Relaxed structures: I41/amd HfSiO4(100) on Fm-3m Li2Se(110)

2 cells of HfSiO4(100) on 3 of Li2Se(110), with [001] along [001]; the film is strained by −0.1% and −3.7% in the plane and +0.8% along its normal. The learned potential PET-MAD placed the film on the substrate, for up to three pairs of terminations. DFT then relaxed up to 6 Å on each side of the interface, with the rest of the substrate held and the rest of the film rigid, and the same atoms of each slab alone.

The interface (24 Hf, 54 Li, 96 O, 27 Se and 24 Si atoms), relaxed in r2SCAN+rVV10:
225
Lattice="0 5.9539 0 -12.6302 0 0 0 0 50.4" pbc="T T F"
Se -12.627 5.953 6.638
Se -8.416 5.953 6.638
Se -4.207 5.953 6.638
Li -10.523 1.322 6.742
Li -6.313 1.322 6.742
Li -2.103 1.322 6.742
Li -10.521 4.629 6.736
Li -6.311 4.629 6.736
Li -2.101 4.629 6.736
Li -8.421 1.465 8.721
Li -4.211 1.465 8.721
Li 0 1.465 8.721
Se -10.522 2.977 8.682
Se -6.312 2.977 8.682
Se -2.102 2.977 8.682
Li -8.42 4.489 8.724
Li -4.21 4.489 8.724
Li 0.001 4.489 8.724
Se -8.419 0 10.834
Se -4.209 0 10.834
Se 0.001 0 10.834
Li -10.525 1.487 10.818
Li -6.315 1.487 10.818
Li -2.105 1.487 10.818
Li -10.521 4.47 10.818
Li -6.311 4.47 10.818
Li -2.101 4.47 10.818
Li -8.42 1.489 12.912
Li -4.21 1.489 12.912
Li 0 1.489 12.912
Se -10.525 2.977 12.912
Se -6.315 2.977 12.912
Se -2.105 2.977 12.912
Li -8.42 4.465 12.912
Li -4.21 4.465 12.912
Li 0 4.465 12.912
Se -8.42 0 15.017
Se -4.21 0 15.017
Se 0 0 15.017
Li -10.525 1.489 15.017
Li -6.315 1.489 15.017
Li -2.105 1.489 15.017
Li -10.525 4.465 15.017
Li -6.315 4.465 15.017
Li -2.105 4.465 15.017
Li -8.42 1.489 17.122
Li -4.21 1.489 17.122
Li 0 1.489 17.122
Se -10.525 2.977 17.122
Se -6.315 2.977 17.122
Se -2.105 2.977 17.122
Li -8.42 4.465 17.122
Li -4.21 4.465 17.122
Li 0 4.465 17.122
Se -4.213 0.006 19.197
Li -10.53 1.491 19.223
Li -6.32 1.484 19.2
Li -2.092 1.485 19.247
Li -10.543 4.471 19.246
Li -6.316 4.473 19.2
Li -2.104 4.464 19.223
Se -8.421 5.95 19.197
Se -0.002 0.001 19.282
Li -8.393 1.453 21.261
Li -4.26 1.525 21.266
Se -10.474 2.983 21.323
Se -6.319 2.98 21.298
Se -2.166 2.974 21.324
Li -8.381 4.431 21.265
Li -4.243 4.506 21.258
Li -12.495 1.494 21.45
Li -0.143 4.464 21.454
Se -4.291 0.068 23.336
Li -1.978 1.478 23.253
Li -10.658 4.479 23.255
Se -8.354 5.891 23.333
Li -6.404 1.635 23.499
Li -6.247 4.342 23.476
Se -0.002 0.005 23.578
Li -9.587 2.155 23.752
Li -3.092 3.781 23.752
O -7.931 2.628 24.788
O -4.746 3.327 24.787
O -1.688 2.558 24.867
O -10.987 3.398 24.866
O -9.95 1.167 25.899
O -5.94 1.169 25.931
O -6.735 4.788 25.936
O -2.727 4.788 25.905
Hf -7.943 0.725 26.047
Si -4.741 2.276 26.012
Si -7.934 3.681 26.01
Hf -4.733 5.232 26.049
Hf -1.571 0.715 26.123
Si -11.087 2.324 26.07
Si -1.589 3.631 26.071
Hf -11.106 5.242 26.12
O -3.583 1.15 26.184
O -9.093 4.808 26.177
O -12.262 1.244 26.32
O -0.416 4.714 26.317
O -7.914 2.643 27.259
O -1.683 2.64 27.334
O -10.992 3.316 27.333
O -4.764 3.314 27.26
O -7.908 0.343 28.131
O -4.771 5.614 28.131
O -1.631 0.328 28.16
O -11.046 5.629 28.16
O -5.939 1.81 29.347
O -6.739 4.148 29.347
Si -11.077 0.72 29.382
Si -4.766 0.703 29.364
O -12.253 1.814 29.372
O -9.89 1.805 29.388
O -3.589 1.8 29.382
Hf -7.917 2.27 29.358
Hf -1.608 2.255 29.382
Hf -11.07 3.702 29.381
Hf -4.762 3.687 29.359
O -0.425 4.143 29.372
O -9.089 4.157 29.382
O -2.788 4.152 29.389
Si -1.601 5.237 29.383
Si -7.912 5.255 29.364
O -7.894 0.328 30.601
O -1.579 0.328 30.601
O -11.1 5.629 30.601
O -4.785 5.629 30.601
O -7.937 2.651 31.447
O -1.622 2.651 31.447
O -11.059 3.306 31.447
O -4.744 3.306 31.447
Hf -7.923 0.722 32.677
Hf -1.608 0.722 32.677
O -12.261 1.177 32.68
O -9.91 1.169 32.674
O -5.946 1.177 32.68
O -3.595 1.169 32.674
Si -11.078 2.27 32.677
Si -4.763 2.27 32.677
Si -7.916 3.687 32.676
Si -1.601 3.687 32.676
O -9.084 4.79 32.675
O -6.732 4.779 32.678
O -2.769 4.79 32.675
O -0.417 4.779 32.678
Hf -11.07 5.233 32.677
Hf -4.755 5.233 32.677
O -7.942 2.652 33.907
O -1.627 2.652 33.907
O -11.052 3.305 33.907
O -4.736 3.305 33.907
O -7.902 0.329 34.753
O -1.586 0.329 34.753
O -11.094 5.628 34.753
O -4.779 5.628 34.753
Si -11.073 0.71 35.983
Si -4.758 0.71 35.983
O -12.241 1.813 35.981
O -9.89 1.802 35.985
O -5.926 1.813 35.981
O -3.575 1.802 35.985
Hf -7.913 2.256 35.983
Hf -1.598 2.256 35.983
Hf -11.08 3.699 35.983
Hf -4.765 3.699 35.983
O -6.752 4.146 35.98
O -0.437 4.146 35.98
O -9.104 4.154 35.986
O -2.789 4.154 35.986
Si -7.921 5.247 35.983
Si -1.606 5.247 35.983
O -7.894 0.328 37.213
O -1.579 0.328 37.213
O -11.1 5.629 37.214
O -4.785 5.629 37.214
O -7.937 2.651 38.059
O -1.622 2.651 38.059
O -11.059 3.306 38.059
O -4.744 3.306 38.059
Hf -7.918 0.7 39.302
Hf -1.603 0.7 39.302
O -12.256 1.186 39.29
O -9.898 1.177 39.286
O -5.941 1.186 39.29
O -3.583 1.177 39.286
Si -11.073 2.275 39.285
Si -4.758 2.275 39.285
Si -7.923 3.682 39.286
Si -1.608 3.682 39.286
O -9.097 4.78 39.288
O -6.739 4.771 39.286
O -2.782 4.78 39.288
O -0.424 4.771 39.286
Hf -11.077 5.256 39.303
Hf -4.761 5.256 39.303
O -7.923 2.626 40.509
O -1.608 2.626 40.509
O -11.074 3.331 40.508
O -4.759 3.331 40.508
O -7.92 0.267 41.364
O -1.605 0.267 41.364
O -11.075 5.689 41.364
O -4.76 5.689 41.364
Hf -7.918 2.185 42.531
Hf -1.603 2.185 42.531
Hf -11.075 3.768 42.531
Hf -4.76 3.768 42.531
Si -11.076 0.677 42.728
Si -4.761 0.677 42.728
O -12.223 1.849 42.732
O -9.928 1.847 42.732
O -5.907 1.849 42.732
O -3.613 1.847 42.732
O -9.066 4.109 42.734
O -6.771 4.109 42.728
O -2.751 4.109 42.734
O -0.456 4.109 42.728
Si -7.918 5.279 42.727
Si -1.603 5.279 42.727
O -7.917 0.506 43.791
O -1.602 0.506 43.791
O -11.076 5.449 43.791
O -4.761 5.449 43.791

The strained slab of I41/amd HfSiO4(100) alone (24 Hf, 96 O and 24 Si atoms), relaxed in r2SCAN+rVV10:
144
Lattice="0 5.9539 0 -12.6302 0 0 0 0 32" pbc="T T F"
O -7.921 2.468 6.544
O -1.605 2.468 6.544
O -11.081 3.493 6.545
O -4.766 3.493 6.545
O -12.226 1.132 7.605
O -9.934 1.131 7.599
O -5.911 1.132 7.605
O -3.618 1.132 7.599
Si -11.079 2.304 7.604
Si -4.764 2.304 7.604
Si -7.923 3.657 7.604
Si -1.608 3.657 7.604
O -9.068 4.83 7.598
O -6.776 4.829 7.605
O -2.753 4.83 7.598
O -0.46 4.829 7.605
Hf -7.923 0.788 7.797
Hf -1.608 0.788 7.797
Hf -11.079 5.173 7.797
Hf -4.764 5.173 7.797
O -7.927 2.718 8.967
O -1.612 2.718 8.967
O -11.075 3.244 8.967
O -4.76 3.244 8.967
O -7.923 0.359 9.82
O -1.608 0.359 9.82
O -11.08 5.603 9.821
O -4.764 5.603 9.821
Si -11.084 0.707 11.044
Si -4.769 0.707 11.045
O -12.261 1.805 11.035
O -9.897 1.795 11.045
O -5.945 1.805 11.035
O -3.582 1.795 11.045
Hf -7.923 2.283 11.031
Hf -1.608 2.283 11.032
Hf -11.079 3.679 11.031
Hf -4.764 3.679 11.031
O -9.105 4.166 11.045
O -6.742 4.156 11.035
O -2.79 4.166 11.045
O -0.427 4.157 11.035
Si -7.918 5.255 11.044
Si -1.603 5.255 11.044
O -7.898 0.33 12.271
O -1.583 0.33 12.271
O -11.104 5.632 12.271
O -4.789 5.632 12.271
O -7.941 2.653 13.117
O -1.626 2.653 13.117
O -11.063 3.308 13.117
O -4.748 3.308 13.117
Hf -7.927 0.724 14.347
Hf -1.612 0.724 14.347
O -9.914 1.171 14.344
O -3.599 1.171 14.344
Si -11.082 2.272 14.347
Si -4.767 2.272 14.347
Si -7.92 3.689 14.347
Si -1.605 3.689 14.347
O -9.088 4.792 14.345
O -6.736 4.782 14.349
O -2.773 4.792 14.345
O -0.421 4.782 14.349
Hf -11.075 5.235 14.347
Hf -4.76 5.235 14.347
O -12.266 1.179 14.35
O -5.95 1.179 14.35
O -7.946 2.655 15.578
O -1.631 2.655 15.578
O -11.056 3.307 15.577
O -4.74 3.307 15.577
O -7.906 0.331 16.423
O -1.59 0.331 16.423
O -11.098 5.63 16.423
O -4.783 5.63 16.423
Si -11.077 0.712 17.653
Si -4.762 0.712 17.653
O -12.245 1.815 17.652
O -9.894 1.805 17.655
O -5.93 1.815 17.652
O -3.579 1.805 17.655
Hf -7.917 2.258 17.654
Hf -1.602 2.258 17.654
Hf -11.084 3.701 17.654
Hf -4.769 3.701 17.654
O -6.756 4.148 17.651
O -0.441 4.148 17.651
O -9.108 4.156 17.656
O -2.793 4.156 17.656
Si -7.925 5.25 17.653
Si -1.61 5.25 17.653
O -7.898 0.33 18.883
O -1.583 0.33 18.883
O -11.104 5.632 18.884
O -4.789 5.632 18.884
O -7.941 2.653 19.729
O -1.626 2.653 19.729
O -11.063 3.308 19.729
O -4.748 3.308 19.729
Hf -7.922 0.703 20.972
Hf -1.607 0.703 20.972
O -12.26 1.188 20.96
O -9.902 1.179 20.957
O -5.945 1.188 20.96
O -3.587 1.179 20.957
Si -11.077 2.277 20.955
Si -4.762 2.277 20.955
Si -7.927 3.684 20.956
Si -1.612 3.684 20.956
O -9.101 4.782 20.958
O -6.743 4.773 20.956
O -2.786 4.782 20.958
O -0.428 4.773 20.956
Hf -11.081 5.258 20.973
Hf -4.766 5.258 20.973
O -7.927 2.629 22.179
O -1.612 2.629 22.179
O -11.078 3.333 22.178
O -4.763 3.333 22.178
O -7.924 0.269 23.034
O -1.609 0.269 23.034
O -11.08 5.692 23.035
O -4.764 5.692 23.035
Hf -7.922 2.187 24.201
Hf -1.607 2.187 24.201
Hf -11.079 3.77 24.201
Hf -4.764 3.77 24.201
Si -11.08 0.679 24.398
Si -4.765 0.679 24.398
O -9.932 1.849 24.402
O -3.617 1.849 24.402
O -12.227 1.851 24.403
O -5.912 1.851 24.403
O -9.07 4.111 24.404
O -6.775 4.111 24.398
O -2.755 4.111 24.404
O -0.46 4.111 24.398
Si -7.922 5.281 24.397
Si -1.607 5.281 24.397
O -7.921 0.508 25.461
O -1.606 0.508 25.461
O -11.08 5.452 25.461
O -4.765 5.452 25.461
